Relaxed crystal structures

Y2ZrO5 (C2/m), relaxed in r2SCAN:
{"group": "C2/m", "cell": {"a": 12.533, "b": 3.706, "c": 10.617, "beta": 116.13}, "sites": [["Zr", "4i", 0.6527, 0, 0.0722], ["Y", "4i", 0.9762, 0, 0.2532], ["Y", "4i", 0.3412, 0, 0.4458], ["O", "4i", 0.1665, 0, 0.9958], ["O", "4i", 0.1558, 0, 0.4293], ["O", "4i", 0.5224, 0, 0.133], ["O", "4i", 0.7866, 0, 0.2619], ["O", "4i", 0.4756, 0, 0.3636]]}

CaY2ZrO6 (R3), relaxed in r2SCAN:
{"group": "R3", "cell": {"a": 5.702, "c": 14.931}, "sites": [["Ca", "3a", 0, 0, 0.135], ["Zr", "3a", 0, 0, 0.3524], ["Y", "3a", 0, 0, 0.6399], ["Y", "3a", 0, 0, 0.8574], ["O", "9b", 0.2954, 0.0129, 0.2561], ["O", "9b", 0.7291, 0.0479, 0.7491]]}

CaY2ZrO6 (R3), relaxed in PBEsol:
{"group": "R3", "cell": {"a": 5.673, "c": 14.826}, "sites": [["Ca", "3a", 0, 0, 0.135], ["Zr", "3a", 0, 0, 0.3527], ["Y", "3a", 0, 0, 0.64], ["Y", "3a", 0, 0, 0.8577], ["O", "9b", 0.2948, 0.0124, 0.256], ["O", "9b", 0.7296, 0.0473, 0.7494]]}

CaY2ZrO6 (Ibca), relaxed in r2SCAN:
{"group": "Ibca", "cell": {"a": 10.534, "b": 10.491, "c": 10.373}, "sites": [["Zr", "8b", 0.25, 0.25, 0.25], ["Ca", "8c", 0.9661, 0, 0.25], ["Y", "8d", 0.25, 0.9639, 0], ["Y", "8e", 0, 0.25, 0.9622], ["O", "16f", 0.3808, 0.1663, 0.3808], ["O", "16f", 0.3744, 0.3821, 0.1587], ["O", "16f", 0.161, 0.3764, 0.3855]]}

CaY2ZrO6 (P21), relaxed in r2SCAN:
{"group": "P2_1", "cell": {"a": 5.62, "b": 5.844, "c": 8.2, "beta": 90.19}, "sites": [["Y", "2a", 0.2561, 0, 0.7526], ["Zr", "2a", 0.7382, 0.503, 0.7495], ["Ca", "2a", 0.7539, 0.0445, 0.0044], ["Y", "2a", 0.7709, 0.9418, 0.4954], ["O", "2a", 0.8549, 0.439, 0.9868], ["O", "2a", 0.608, 0.5697, 0.5056], ["O", "2a", 0.4171, 0.3451, 0.7875], ["O", "2a", 0.0391, 0.697, 0.6716], ["O", "2a", 0.4091, 0.32, 0.1929], ["O", "2a", 0.0656, 0.7123, 0.3325]]}
